Computed properties of CaCdPH (R-3m)

This crystal was modelled from CaZnPH (R-3m; itself a constructed crystal) by replacing Zn by Cd.

We optimised the atoms and lattice with plane-wave r2SCAN in our DFT code, keeping the symmetry. We then ran RPA@r2SCAN (VASP) on the result. For comparison we relaxed it with the hybrid HSE06 (our DFT code) and PBEsol (our DFT code).

Computing times, on virtual CPUs of a shared AMD EPYC server
Method | k-points | One run
r2SCAN (our DFT code) | 11×11×11 | 2 min on 1 CPU
PBEsol (our DFT code) | 11×11×11 | 71 s on 1 CPU
r2SCAN (our DFT code, second run) | 11×11×11 | 72 s on 1 CPU
B3PW91 (VASP) | 4×4×4 | not given
HSE06 (our DFT code) | 10×10×10 | 63 s on 16 CPUs
RPA@r2SCAN (VASP) | n/a | not given
One run is the wall time to compute the 8-atom cell from scratch, at fixed geometry with those k-points, plus any analysis of its bands, orbitals and charges, which differs between methods. Semilocal runs correct the energies, forces and stresses of B3PW91 (VASP) for a coarse k-mesh, and a single run's time leaves them out. The RPA's time for a cell covers about twenty starts of its program, on the primitive cell and several k-meshes, which count as one run.

The formation energy's elemental references include orthorhombic P. The RPA's numerical error is about 5 meV per atom in a crystal with a clear gap and 15 in one without, or at times three times that, so it doesn't resolve smaller differences.

The crystal is trigonal (R-3m). Its primitive cell in extended XYZ format, in Å:
8
Lattice="-2.1294 3.6882 0 2.1294 3.6882 0 2.1294 -1.2294 -9.6035" pbc="T T T"
H 0 2.459 -4.399
H 2.129 3.688 -5.204
P 2.129 1.229 -7.855
P 0 4.918 -1.748
Ca 0 0 0
Ca 2.129 1.229 -4.802
Cd 0 2.459 -2.494
Cd 2.129 3.688 -7.109

Property | r2SCAN | HSE06 | PBEsol | RPA@r2SCAN
Band gap (eV) | 1.33 | 1.76 | 0.79 | n/a
Formation energy (eV/atom) | −0.707 | −0.650 | −0.613 | −0.640
Volume per atom (Å³) | 18.86 | 18.97 | 18.19 | n/a
Bulk modulus (GPa) | n/a | n/a | 56 | n/a
Harmonic-mean electron mass (m_e) | 0.493 | n/a | 0.486 | n/a
Harmonic-mean hole mass (m_e) | 0.29 | n/a | 0.30 | n/a

In r2SCAN the gap is indirect; the valence edge is mainly P p and H s; the conduction edge is mainly Ca d. The hybrid B3PW91 in the program VASP disagrees on the band gap, giving 2.21 eV.

At 0 K, r2SCAN finds no imaginary vibration at the zone centre.